Relaxed point defects in SbS2 (C2/m)

Each is one defect in a periodic cell, named by the atoms that it adds and removes. Nearby atoms may have rearranged, and its site needn't be the most stable one. Unless it was free, the lattice is the bulk crystal's, which may come from another functional.

One interstitial S atom (S33Sb16, charge +4), loosely relaxed in r2SCAN+rVV10:
49
Lattice="7.6505 -5.8648 0.0541 -1.0993 1.9549 -9.6102 7.6505 9.7746 0.0541" pbc="T T T"
S 5.756 9.741 -9.06
S 5.704 -2.091 -9.011
S 5.731 1.714 -8.983
S 5.73 6.003 -8.944
Sb 8.972 3.875 -8.785
Sb 8.942 0.091 -8.677
Sb 1.466 2.207 -8.547
Sb 8.8 7.808 -8.547
S 10.639 6.092 -8.362
S 2.987 -0.028 -8.085
S 10.783 2.02 -8.105
S 3.201 4.065 -7.996
S 7.424 5.907 -6.232
S 7.489 -1.93 -6.073
S 7.457 1.935 -6.105
S 7.438 9.85 -6.129
Sb 5.714 7.672 -5.656
Sb 5.738 -3.73 -5.591
Sb 5.578 0.047 -5.536
Sb 5.552 3.836 -5.536
S 9.948 3.77 -5.294
S 9.97 0.004 -5.157
S 2.345 1.988 -5.215
S 10.034 7.749 -5.216
S 4.141 5.85 -4.289
S 4.139 -1.87 -4.224
S 4.152 1.978 -4.235
S 11.612 4.126 -4.191
Sb 0.894 0.032 -3.983
Sb 8.512 5.874 -3.961
Sb 8.563 -1.944 -3.811
Sb 8.476 1.9 -3.845
S 6.704 7.743 -3.383
S 6.748 -3.913 -3.325
S 6.668 0.007 -3.297
S 6.705 3.941 -3.34
S 11.097 4.859 -2.419
S 11.209 1.817 -1.375
S 3.573 3.814 -1.329
S 3.636 0.156 -1.211
S 9.638 7.004 -1.231
Sb 13.09 3.716 -0.814
Sb 5.27 5.751 -0.794
Sb 5.28 -1.859 -0.621
Sb 5.359 2.015 -0.632
S 8.58 -0.042 -0.468
S 8.473 8.518 -0.52
S 8.603 -3.813 -0.364
S 8.564 3.912 -0.403

One interstitial S atom (S33Sb16, charge -2), loosely relaxed in r2SCAN+rVV10:
49
Lattice="7.6505 -5.8648 0.0541 -1.0993 1.9549 -9.6102 7.6505 9.7746 0.0541" pbc="T T T"
Sb 8.786 4.076 -9.139
Sb 8.757 7.724 -9.089
S 5.684 9.745 -9.097
S 5.689 -2.126 -8.925
S 5.533 5.882 -8.906
Sb 1.237 1.854 -8.803
S 5.758 2.054 -8.844
Sb 8.979 0.064 -8.618
S 10.582 5.877 -8.262
S 10.499 2.353 -8.232
S 2.975 -0.05 -8.12
S 2.96 3.6 -8.133
S 4.341 5.961 -7.254
S 7.535 -1.975 -6.105
S 7.621 1.913 -6.061
S 7.478 9.728 -6.1
S 7.437 5.939 -6.029
Sb 5.584 4.076 -5.707
Sb 5.667 0.112 -5.572
Sb 13.27 5.905 -5.504
Sb 5.642 7.788 -5.467
S 2.391 1.833 -5.228
S 10.03 7.734 -5.191
S 9.993 3.912 -5.089
S 10.059 0.018 -4.983
S 4.213 -1.868 -4.324
S 4.197 1.939 -4.247
S 11.792 4.141 -4.124
S 4.24 5.698 -4.107
Sb 0.98 -0.134 -3.97
Sb 8.528 -2.022 -3.865
Sb 8.561 1.968 -3.79
Sb 8.512 5.696 -3.668
S 6.688 3.886 -3.373
S 6.722 -3.921 -3.346
S 6.716 -0.074 -3.336
S 6.725 7.84 -3.222
S 11.237 1.923 -1.583
S 3.529 -0.14 -1.396
S 11.338 6.042 -1.422
S 3.518 3.829 -1.265
S 8.852 4.134 -1.166
Sb 5.27 5.87 -0.776
Sb 13.005 3.895 -0.749
S 8.491 7.86 -0.659
Sb 5.314 -1.953 -0.628
Sb 5.325 1.9 -0.63
S 8.549 -3.82 -0.368
S 8.524 -0.176 -0.429

One interstitial S atom (S33Sb16, charge -4), loosely relaxed in r2SCAN+rVV10:
49
Lattice="7.6505 -5.8648 0.0541 -1.0993 1.9549 -9.6102 7.6505 9.7746 0.0541" pbc="T T T"
S 5.483 -1.405 -9.33
S 5.709 9.217 -9.161
S 5.597 1.904 -9.057
S 5.743 5.738 -9.053
Sb 8.759 0.087 -8.854
Sb 8.871 7.753 -8.934
Sb 9.038 3.928 -8.723
S 6.664 -3.805 -8.442
S 3.043 -0.026 -8.302
Sb 1.538 2.097 -8.327
S 10.714 1.88 -8.174
S 3.114 4.23 -8.132
S 10.856 5.838 -8.009
S 7.48 5.834 -6.172
S 7.335 9.581 -6.217
S 7.353 -1.789 -6.111
S 7.487 1.932 -6.032
Sb 13.414 5.916 -5.869
S 2.093 1.877 -5.604
Sb 5.568 7.749 -5.564
S 10.054 7.951 -5.388
Sb 5.477 0.156 -5.253
Sb 5.587 3.764 -5.314
S 10.029 -0.049 -5.166
S 10.083 3.668 -5.241
S 4.089 -1.876 -4.265
S 11.885 3.855 -4.27
Sb 1.038 0.095 -4.222
S 4.141 5.817 -4.158
Sb 8.548 5.944 -3.979
Sb 8.51 -2.145 -3.945
Sb 8.714 1.882 -3.894
S 4.535 2.047 -3.782
S 6.692 -3.954 -3.52
S 6.732 7.701 -3.383
S 6.927 4.045 -3.268
S 6.845 -0.127 -3.223
S 3.342 3.832 -1.475
S 11.254 5.703 -1.402
S 3.182 0.236 -1.289
S 11.258 1.912 -1.292
Sb 5.049 -1.836 -1.017
Sb 5.075 1.934 -0.914
S 8.289 -3.265 -0.841
Sb 5.274 5.75 -0.845
S 8.478 7.311 -0.758
S 8.624 3.789 -0.493
S 8.488 0.218 -0.437
Sb 13.382 3.964 -0.367

One interstitial S atom (S33Sb16, charge +1, atomic moments summing to 0.7 μB), loosely relaxed in r2SCAN+rVV10:
49
Lattice="7.6505 -5.8648 0.0541 -1.0993 1.9549 -9.6102 7.6505 9.7746 0.0541" pbc="T T T"
S 6.283 1.183 -9.354
S 5.641 -1.961 -9.067
S 5.68 6.025 -8.966
S 5.641 9.85 -8.998
Sb 1.212 1.965 -8.829
Sb 8.88 4.01 -8.768
Sb 9.022 0.033 -8.714
Sb 8.903 7.857 -8.716
S 3.014 -0.035 -8.225
S 5.255 2.481 -8.216
S 10.684 2.05 -8.105
S 10.658 5.934 -8.105
S 2.933 4.109 -8.045
S 7.482 -1.91 -6.174
S 7.459 5.903 -6.084
S 7.457 9.8 -6.146
S 7.48 2.045 -6.049
Sb 5.63 0.079 -5.585
Sb 5.639 3.953 -5.46
Sb 13.263 5.916 -5.515
Sb 5.61 7.854 -5.501
S 2.403 1.95 -5.328
S 10.02 0.088 -5.156
S 10.014 3.906 -5.15
S 10.019 7.764 -5.216
S 4.172 -1.878 -4.283
S 4.167 1.976 -4.264
S 11.825 4.014 -4.18
S 4.153 5.955 -4.178
Sb 8.59 -1.957 -3.981
Sb 0.929 0 -4.007
Sb 8.581 5.848 -3.888
Sb 8.529 1.938 -3.816
S 6.742 -3.887 -3.375
S 6.703 -0.008 -3.37
S 6.736 7.884 -3.316
S 6.702 3.94 -3.242
S 3.552 0.066 -1.355
S 3.586 3.891 -1.374
S 11.037 5.837 -1.385
S 11.139 2.033 -1.345
Sb 5.062 -2.096 -0.921
S 8.693 0.311 -0.866
Sb 5.272 5.919 -0.756
Sb 12.955 3.888 -0.684
Sb 5.328 2.092 -0.573
S 8.522 -3.881 -0.49
S 8.505 3.972 -0.486
S 8.492 7.941 -0.476

One interstitial S atom (S33Sb16, charge +3, atomic moments summing to 0.7 μB), loosely relaxed in r2SCAN+rVV10:
49
Lattice="7.6505 -5.8648 0.0541 -1.0993 1.9549 -9.6102 7.6505 9.7746 0.0541" pbc="T T T"
S 5.69 -2.098 -9.031
S 5.731 1.697 -8.966
S 5.686 9.712 -9.019
S 5.731 5.953 -8.938
Sb 8.959 3.902 -8.785
Sb 8.964 0.101 -8.675
Sb 1.438 2.207 -8.562
Sb 8.753 7.789 -8.592
S 10.608 6.093 -8.338
S 2.957 -0.076 -8.11
S 10.798 2.017 -8.105
S 3.194 4.045 -7.994
S 7.437 5.927 -6.206
S 7.493 -1.928 -6.111
S 7.505 1.939 -6.098
S 7.434 9.811 -6.122
Sb 5.618 0.07 -5.557
Sb 5.731 7.678 -5.609
Sb 5.581 3.843 -5.541
Sb 13.347 6.052 -5.543
S 2.363 1.971 -5.262
S 10.007 0.023 -5.181
S 9.96 3.82 -5.223
S 10.042 7.731 -5.204
S 4.159 1.977 -4.257
S 4.169 5.813 -4.277
S 4.164 -1.853 -4.241
S 11.66 4.13 -4.14
Sb 0.904 0.039 -3.991
Sb 8.589 -1.931 -3.866
Sb 8.527 5.877 -3.927
Sb 8.512 1.91 -3.836
S 6.765 -3.887 -3.354
S 6.688 -0.01 -3.319
S 6.699 3.907 -3.338
S 6.716 7.789 -3.344
S 11.16 5.002 -2.362
S 11.183 1.794 -1.381
S 3.576 3.804 -1.33
S 9.559 7.036 -1.258
S 3.621 0.139 -1.218
Sb 13.005 3.715 -0.841
Sb 5.301 5.753 -0.788
Sb 5.282 -1.877 -0.622
Sb 5.348 2.003 -0.634
S 8.567 -0.059 -0.47
S 8.383 8.533 -0.49
S 8.604 -3.816 -0.362
S 8.561 3.88 -0.435

One interstitial S atom (S33Sb16, charge -1, atomic moments summing to 0.7 μB), loosely relaxed in r2SCAN+rVV10:
49
Lattice="7.6505 -5.8648 0.0541 -1.0993 1.9549 -9.6102 7.6505 9.7746 0.0541" pbc="T T T"
Sb 8.785 4.117 -9.116
Sb 8.767 7.736 -9.076
S 5.682 9.782 -9.086
S 5.676 -2.087 -8.94
S 5.733 2.064 -8.854
S 5.586 5.85 -8.9
Sb 1.232 1.863 -8.807
Sb 8.897 0.095 -8.686
S 10.504 2.316 -8.205
S 10.589 5.895 -8.249
S 2.957 -0.036 -8.129
S 2.945 3.653 -8.125
S 4.33 5.929 -7.333
S 7.527 -1.979 -6.099
S 7.578 1.955 -6.068
S 7.478 9.722 -6.09
S 7.452 5.897 -6.023
Sb 5.662 0.066 -5.571
Sb 5.634 3.999 -5.61
Sb 13.292 5.876 -5.489
Sb 5.664 7.768 -5.453
S 2.385 1.843 -5.228
S 10.038 7.732 -5.179
S 10.011 3.898 -5.101
S 10.063 -0.011 -5.02
S 4.215 -1.881 -4.303
S 4.193 1.937 -4.254
S 11.82 4.048 -4.135
S 4.237 5.748 -4.12
Sb 0.979 -0.12 -3.959
Sb 8.533 -2.026 -3.857
Sb 8.568 1.948 -3.811
Sb 8.551 5.717 -3.705
S 6.733 -3.931 -3.33
S 6.72 -0.066 -3.34
S 6.704 3.883 -3.336
S 6.729 7.825 -3.226
S 11.247 1.893 -1.55
S 3.537 -0.076 -1.39
S 11.331 6.055 -1.431
S 3.509 3.857 -1.294
S 8.888 4.092 -1.144
Sb 5.235 5.89 -0.765
Sb 13.008 3.915 -0.734
Sb 5.32 -1.958 -0.628
Sb 5.28 1.883 -0.647
S 8.49 7.866 -0.645
S 8.494 -0.124 -0.454
S 8.527 -3.808 -0.404

One interstitial S atom (S33Sb16, charge -3, atomic moments summing to 0.7 μB), loosely relaxed in r2SCAN+rVV10:
49
Lattice="7.6505 -5.8648 0.0541 -1.0993 1.9549 -9.6102 7.6505 9.7746 0.0541" pbc="T T T"
S 5.549 -1.844 -9.506
S 5.662 9.666 -9.261
Sb 8.688 0.066 -8.851
S 5.618 1.622 -8.935
S 5.681 6.049 -8.9
Sb 8.764 7.705 -8.934
Sb 8.972 3.927 -8.604
S -0.253 2.138 -8.492
S 3.099 -0.357 -8.271
S 10.837 5.824 -8.229
S 10.649 1.913 -8.104
Sb 2.054 2.036 -8.143
S 3.075 4.323 -8.097
S 7.389 9.498 -6.3
Sb 6.048 -3.805 -6.182
S 7.383 -1.6 -6.072
S 7.397 5.775 -6.128
S 7.418 1.98 -5.956
S 2.195 1.92 -5.621
Sb 5.533 7.767 -5.573
S 10.065 7.839 -5.397
Sb 5.453 0.104 -5.201
S 10.049 3.741 -5.201
Sb 5.538 3.783 -5.193
S 10.006 0.043 -5.084
S 4.126 -1.989 -4.313
Sb 1.049 0.05 -4.296
S 11.905 3.941 -4.346
S 4.128 5.914 -4.093
Sb 8.504 5.947 -3.957
Sb 8.457 -2.059 -3.86
Sb 8.683 1.959 -3.85
S 6.727 -3.967 -3.709
S 4.438 1.997 -3.654
S 6.732 7.791 -3.411
S 6.851 4.084 -3.155
S 6.802 -0.143 -3.133
S 11.05 5.705 -1.505
S 3.386 3.895 -1.433
S 11.003 1.896 -1.298
S 3.354 0.157 -1.196
S 8.324 -3.325 -0.986
Sb 5.029 1.994 -1.046
Sb 5.219 -1.923 -0.904
Sb 12.802 3.87 -0.944
S 8.427 7.304 -0.803
Sb 5.353 5.837 -0.688
S 8.44 0.161 -0.359
S 8.482 3.736 -0.403

Sb in place of one S atom (S31Sb17, charge +5), loosely relaxed in r2SCAN+rVV10:
48
Lattice="7.6505 -5.8648 0.0541 -1.0993 1.9549 -9.6102 7.6505 9.7746 0.0541" pbc="T T T"
S 5.751 -2.088 -8.952
S 5.767 1.799 -8.953
S 5.756 6.039 -9.005
S 5.752 9.728 -9.046
Sb 1.312 2.091 -8.751
Sb 8.951 3.932 -8.784
Sb 8.92 0.041 -8.736
Sb 8.667 7.874 -8.403
S 2.95 -0.153 -8.151
S 10.689 2.02 -8.116
S 3.109 3.967 -8.059
S 10.592 5.983 -8.116
S 7.5 -1.93 -6.145
S 7.45 1.898 -6.081
S 7.375 5.878 -6.142
S 7.466 9.801 -6.134
Sb 13.445 5.924 -5.843
Sb 5.684 0.146 -5.552
Sb 5.625 7.647 -5.563
Sb 5.492 3.856 -5.535
S 2.38 1.876 -5.271
S 9.972 -0.008 -5.169
S 9.83 3.838 -5.246
S 9.888 7.834 -5.201
S 11.653 4.034 -4.375
S 4.052 -1.993 -4.339
S 4.15 1.962 -4.227
S 4.135 5.814 -4.242
Sb 0.984 -0.052 -3.989
Sb 8.58 -1.843 -3.913
Sb 8.358 5.805 -3.857
Sb 8.531 1.934 -3.82
S 6.463 -3.935 -3.45
S 6.694 -0.043 -3.305
S 6.67 3.934 -3.319
S 6.692 7.76 -3.323
Sb 11.771 5.833 -2.589
S 11.204 1.993 -1.351
S 3.558 3.828 -1.376
S 3.641 0.012 -1.316
Sb 5.253 5.801 -0.785
Sb 5.307 2.027 -0.656
Sb 5.382 -1.804 -0.554
S 8.578 -3.945 -0.473
S 8.564 -0.088 -0.524
Sb 13.083 3.757 -0.517
S 8.622 4.119 -0.466
S 8.664 7.836 -0.43

Sb in place of one S atom (S31Sb17, charge +4, atomic moments summing to 0.6 μB), relaxed in r2SCAN+rVV10:
48
Lattice="7.6505 -5.8648 0.0541 -1.0993 1.9549 -9.6102 7.6505 9.7746 0.0541" pbc="T T T"
S 5.739 -2.058 -8.973
S 5.77 1.844 -8.977
S 5.714 5.937 -9.018
S 5.812 9.601 -9.008
Sb 8.921 0.042 -8.76
Sb 1.308 2.072 -8.763
Sb 8.962 3.954 -8.786
Sb 8.665 7.883 -8.383
S 10.591 6.022 -8.175
S 2.97 -0.122 -8.111
S 10.694 2.011 -8.129
S 3.1 3.946 -8.11
S 7.479 -1.956 -6.143
S 7.464 1.929 -6.103
S 7.392 5.9 -6.127
S 7.448 9.809 -6.107
Sb 13.397 5.929 -5.769
Sb 5.669 0.127 -5.587
Sb 5.633 7.685 -5.558
Sb 5.512 3.859 -5.547
S 2.369 1.883 -5.271
S 9.983 -0.033 -5.187
S 9.861 3.882 -5.233
S 9.904 7.857 -5.16
S 4.09 -1.928 -4.323
S 4.155 1.959 -4.253
S 11.67 4.003 -4.288
S 4.141 5.812 -4.254
Sb 0.959 -0.023 -3.96
Sb 8.562 -1.86 -3.912
Sb 8.534 1.947 -3.854
Sb 8.382 5.828 -3.836
S 6.456 -3.89 -3.418
S 6.697 -0.03 -3.342
S 6.664 3.894 -3.334
S 6.677 7.803 -3.314
Sb 11.682 5.8 -2.492
S 11.223 1.982 -1.35
S 3.547 3.836 -1.396
S 3.609 -0.033 -1.327
Sb 5.293 5.806 -0.779
Sb 5.297 2.01 -0.714
Sb 13.095 3.784 -0.588
S 8.57 -3.938 -0.489
Sb 5.387 -1.832 -0.531
S 8.571 -0.064 -0.54
S 8.599 4.099 -0.442
S 8.695 7.764 -0.429

S in place of one Sb atom (S33Sb15, charge +1), loosely relaxed in r2SCAN+rVV10:
48
Lattice="7.6505 -5.8648 0.0541 -1.0993 1.9549 -9.6102 7.6505 9.7746 0.0541" pbc="T T T"
S 1.55 1.589 -9.216
S 5.625 -1.826 -9.072
S 5.668 1.925 -9.086
S 5.686 5.783 -8.972
S 5.796 9.867 -8.974
Sb 8.889 -0.177 -8.77
Sb 8.934 3.779 -8.725
Sb 8.914 7.673 -8.748
S 2.938 0.287 -8.329
S 10.693 2.001 -8.052
S 3.01 3.955 -8.149
S 10.719 5.897 -8.086
S 7.456 -1.937 -6.127
S 7.45 1.96 -6.132
S 7.454 5.862 -6.143
S 7.464 9.835 -6.133
Sb 5.627 0.005 -5.545
Sb 5.6 3.924 -5.525
Sb 13.268 5.886 -5.482
Sb 5.618 7.867 -5.539
S 2.38 1.949 -5.256
S 10.033 7.872 -5.257
S 10.024 -0.038 -5.213
S 10.026 3.884 -5.233
S 4.167 5.918 -4.255
S 4.143 -1.893 -4.241
S 4.156 1.969 -4.207
S 11.806 3.933 -4.196
Sb 0.931 -0.026 -4
Sb 8.573 5.835 -3.954
Sb 8.571 -1.981 -3.922
Sb 8.579 1.919 -3.94
S 6.698 -3.893 -3.324
S 6.721 0.025 -3.34
S 6.744 3.94 -3.338
S 6.733 7.815 -3.343
S 3.415 0.021 -1.423
S 3.514 3.939 -1.399
S 11.181 1.917 -1.319
S 11.159 5.821 -1.334
Sb 5.371 -2.113 -0.897
Sb 12.937 3.808 -0.682
Sb 5.195 5.747 -0.723
S 8.47 -3.755 -0.562
Sb 5.34 1.926 -0.646
S 8.527 0.148 -0.544
S 8.51 4.055 -0.48
S 8.565 7.868 -0.485

S in place of one Sb atom (S33Sb15, charge -1), loosely relaxed in r2SCAN+rVV10:
48
Lattice="7.6505 -5.8648 0.0541 -1.0993 1.9549 -9.6102 7.6505 9.7746 0.0541" pbc="T T T"
S 5.614 -1.925 -9.02
S 5.655 1.938 -9.02
S 5.659 5.843 -9.016
S 5.655 9.707 -9.004
Sb 8.87 0.041 -8.803
Sb 1.215 2.014 -8.798
Sb 8.886 3.948 -8.796
Sb 8.88 7.862 -8.782
S 2.989 0.021 -8.181
S 3.01 3.977 -8.177
S 10.651 1.969 -8.131
S 10.639 5.887 -8.098
S 7.412 -1.952 -6.195
S 7.564 2.021 -6.198
S 7.466 9.795 -6.214
S 7.702 5.839 -6.147
Sb 5.902 7.821 -5.764
Sb 5.705 -0.067 -5.71
Sb 5.656 3.935 -5.581
S 2.382 1.994 -5.392
S 10.101 -0.112 -5.221
S 10.197 3.887 -5.211
S 10.164 7.828 -5.162
S 4.17 2.083 -4.371
S 12.64 5.638 -4.426
S 4.254 5.901 -4.286
S 4.199 -1.472 -4.165
S 11.932 3.597 -4.175
Sb 8.595 -1.975 -4.088
Sb 0.908 -0.032 -4.112
Sb 8.536 1.915 -3.955
Sb 8.751 5.861 -3.923
S 6.74 0.072 -3.449
S 6.784 3.883 -3.385
S 6.809 7.767 -3.444
S 6.561 -4.037 -3.191
S 3.443 0.033 -1.379
S 11.151 1.929 -1.36
S 3.482 3.895 -1.434
S 11.156 5.842 -1.358
Sb 5.27 -1.965 -0.751
Sb 5.232 1.943 -0.764
Sb 12.91 3.893 -0.655
Sb 5.283 5.85 -0.748
S 8.462 -3.89 -0.513
S 8.483 0.047 -0.543
S 8.496 3.949 -0.526
S 8.498 7.877 -0.498

S in place of one Sb atom (S33Sb15, charge -3), loosely relaxed in r2SCAN+rVV10:
48
Lattice="7.6505 -5.8648 0.0541 -1.0993 1.9549 -9.6102 7.6505 9.7746 0.0541" pbc="T T T"
S 5.68 1.933 -9.131
S 5.652 5.754 -9.081
S 5.621 -1.788 -8.933
Sb 8.799 -0.019 -8.873
S 5.715 9.485 -8.921
Sb 8.805 7.81 -8.753
Sb 1.316 1.966 -8.664
Sb 9.154 3.897 -8.259
S 3.119 3.917 -8.205
S 3.045 0.031 -8.142
S 10.74 1.883 -8.1
S 10.72 5.883 -8.059
S 7.415 1.925 -6.387
S 7.351 -2.004 -6.157
S 7.464 5.998 -6.249
S 7.391 9.844 -6.097
Sb 5.636 -0.124 -5.697
S 9.977 3.869 -5.732
Sb 5.575 4.004 -5.656
S 2.346 1.98 -5.359
Sb 5.714 8.024 -5.428
S 10.074 -0.158 -5.324
S 10.113 7.876 -5.236
S 4.173 2.107 -4.409
Sb 8.733 2.147 -4.345
S 4.173 5.831 -4.286
S 12.679 5.498 -4.232
Sb 8.752 5.812 -4.164
S 4.087 -1.411 -4.133
Sb 0.99 0.015 -4.092
Sb 8.457 -1.828 -4.017
S 6.745 0.089 -3.488
S 12.08 3.659 -3.548
S 6.81 3.882 -3.535
S 6.973 7.615 -3.327
S 6.693 -3.957 -3.1
S 3.466 3.843 -1.458
S 3.38 0.007 -1.317
S 11.141 5.784 -1.299
S 11.198 1.864 -1.197
Sb 5.218 1.915 -0.845
Sb 12.781 3.796 -0.804
Sb 5.323 -1.974 -0.706
Sb 5.348 5.817 -0.745
S 8.53 -0.153 -0.61
S 8.476 4.13 -0.56
S 8.466 -3.946 -0.409
S 8.558 7.851 -0.374

S in place of one Sb atom (S33Sb15, charge -7), relaxed in r2SCAN+rVV10:
48
Lattice="7.6505 -5.8648 0.0541 -1.0993 1.9549 -9.6102 7.6505 9.7746 0.0541" pbc="T T T"
Sb 12.305 5.974 -9.403
S 5.615 5.689 -9.182
S 5.665 9.124 -9.155
S 5.466 2.022 -9.082
S 5.6 -1.354 -8.997
Sb 8.734 3.914 -8.959
Sb 8.907 7.978 -8.798
Sb 9.018 -0.058 -8.622
S 3.037 -0.104 -8.329
S 10.699 1.947 -8.298
S 3.045 4.006 -8.156
Sb 0.387 2.037 -7.874
S 10.345 5.945 -7.938
S 13.33 5.707 -7.194
S 7.529 2.012 -6.207
S 7.607 5.873 -6.195
S 7.654 -1.721 -6.136
S 7.835 9.597 -5.952
Sb 5.797 3.973 -5.617
Sb 5.728 8.066 -5.438
Sb 5.252 -0.241 -5.315
S 10.175 0.037 -5.253
S 10.229 3.787 -5.194
S 2.419 1.945 -5.15
S 10.293 8.155 -5.034
S 4.356 -2.475 -4.312
S 4.286 2.124 -4.269
S 4.314 5.964 -4.283
S 12.009 3.965 -4.164
Sb 8.952 5.904 -4.152
Sb 8.626 1.913 -4.031
Sb 8.518 -2.017 -3.865
Sb 1.014 0.112 -3.7
S 6.809 3.851 -3.413
S 6.683 0.005 -3.323
S 6.875 7.805 -3.283
S 6.93 -3.811 -3.194
S 3.291 0.03 -1.438
S 11.153 1.947 -1.413
S 3.236 3.81 -1.42
S 11.063 5.798 -1.393
Sb 4.885 -1.894 -1.132
Sb 5.081 5.799 -1.063
Sb 5.109 1.822 -0.835
S 8.483 3.832 -0.631
S 8.34 0.047 -0.512
S 8.448 8.065 -0.348
S 8.491 -4.073 -0.076

S in place of one Sb atom (S33Sb15, charge -2, atomic moments summing to 0.7 μB), loosely relaxed in r2SCAN+rVV10:
48
Lattice="7.6505 -5.8648 0.0541 -1.0993 1.9549 -9.6102 7.6505 9.7746 0.0541" pbc="T T T"
S 5.68 1.957 -9.139
S 5.622 5.815 -9.089
S 5.618 -1.758 -8.914
Sb 8.801 0.015 -8.857
S 5.719 9.521 -8.918
Sb 8.791 7.859 -8.771
Sb 1.318 2 -8.675
Sb 9.105 3.943 -8.395
S 3.035 0.06 -8.15
S 3.112 3.936 -8.209
S 10.715 1.98 -8.108
S 10.7 5.884 -8.03
S 7.356 1.854 -6.36
S 7.391 6.014 -6.246
S 7.36 -2.046 -6.132
S 7.478 9.755 -6.107
S 9.825 3.912 -5.715
Sb 5.647 -0.201 -5.642
Sb 5.503 3.912 -5.649
Sb 5.762 7.935 -5.504
S 10.069 -0.13 -5.372
S 2.344 1.904 -5.329
S 10.154 7.824 -5.204
S 4.155 2.058 -4.355
S 12.971 5.459 -4.358
Sb 8.675 2.092 -4.317
S 4.163 5.819 -4.321
S 4.13 -1.622 -4.065
Sb 1.038 -0.121 -4.065
Sb 8.676 5.722 -4.146
Sb 8.535 -1.845 -4.02
S 12.11 3.823 -3.586
S 6.767 0.04 -3.452
S 6.762 3.868 -3.529
S 6.901 7.653 -3.328
S 6.805 -3.941 -3.062
S 3.469 3.885 -1.442
S 3.391 0.032 -1.332
S 11.142 5.786 -1.306
S 11.184 1.958 -1.246
Sb 5.215 1.952 -0.851
Sb 5.323 -1.932 -0.703
Sb 12.791 3.861 -0.733
Sb 5.343 5.855 -0.748
S 8.539 -0.117 -0.602
S 8.449 4.17 -0.57
S 8.464 -3.893 -0.395
S 8.552 7.875 -0.393

S in place of one Sb atom (S33Sb15, charge -6, atomic moments summing to 0.5 μB), loosely relaxed in r2SCAN+rVV10:
48
Lattice="7.6505 -5.8648 0.0541 -1.0993 1.9549 -9.6102 7.6505 9.7746 0.0541" pbc="T T T"
Sb 12.301 5.981 -9.389
S 5.615 5.698 -9.176
S 5.663 9.139 -9.153
S 5.603 -1.344 -8.977
S 5.463 2.034 -9.05
Sb 8.718 3.915 -8.956
Sb 8.905 7.929 -8.793
Sb 9.013 -0.034 -8.599
S 3.022 -0.125 -8.302
S 10.691 1.97 -8.277
S 3.042 4.033 -8.143
Sb 0.388 1.964 -8.03
S 10.349 5.939 -7.941
S 13.371 5.744 -7.194
S 7.498 1.994 -6.181
S 7.538 5.87 -6.219
S 7.7 -1.717 -6.069
S 7.827 9.573 -5.99
Sb 5.705 3.941 -5.58
Sb 5.702 8.122 -5.515
Sb 5.569 -0.315 -5.417
S 10.158 -0.007 -5.215
S 2.459 1.928 -5.154
S 10.223 3.778 -5.245
S 10.234 7.98 -5.061
S 4.424 -2.333 -4.325
S 4.319 6.023 -4.287
S 4.29 2.098 -4.198
S 11.992 4.02 -4.211
Sb 8.697 5.916 -4.084
Sb 8.7 1.928 -4.039
Sb 8.543 -2.058 -3.775
Sb 1.046 0.098 -3.755
S 6.822 3.911 -3.408
S 6.753 0.009 -3.305
S 6.836 7.778 -3.321
S 6.948 -3.865 -3.204
S 3.266 0.041 -1.412
S 11.131 1.943 -1.408
S 3.24 3.822 -1.399
S 11.06 5.837 -1.399
Sb 4.895 -1.86 -1.088
Sb 5.06 5.798 -1.057
Sb 5.113 1.83 -0.82
S 8.471 3.839 -0.644
S 8.326 0.034 -0.499
S 8.439 8.072 -0.369
S 8.491 -4.037 -0.098
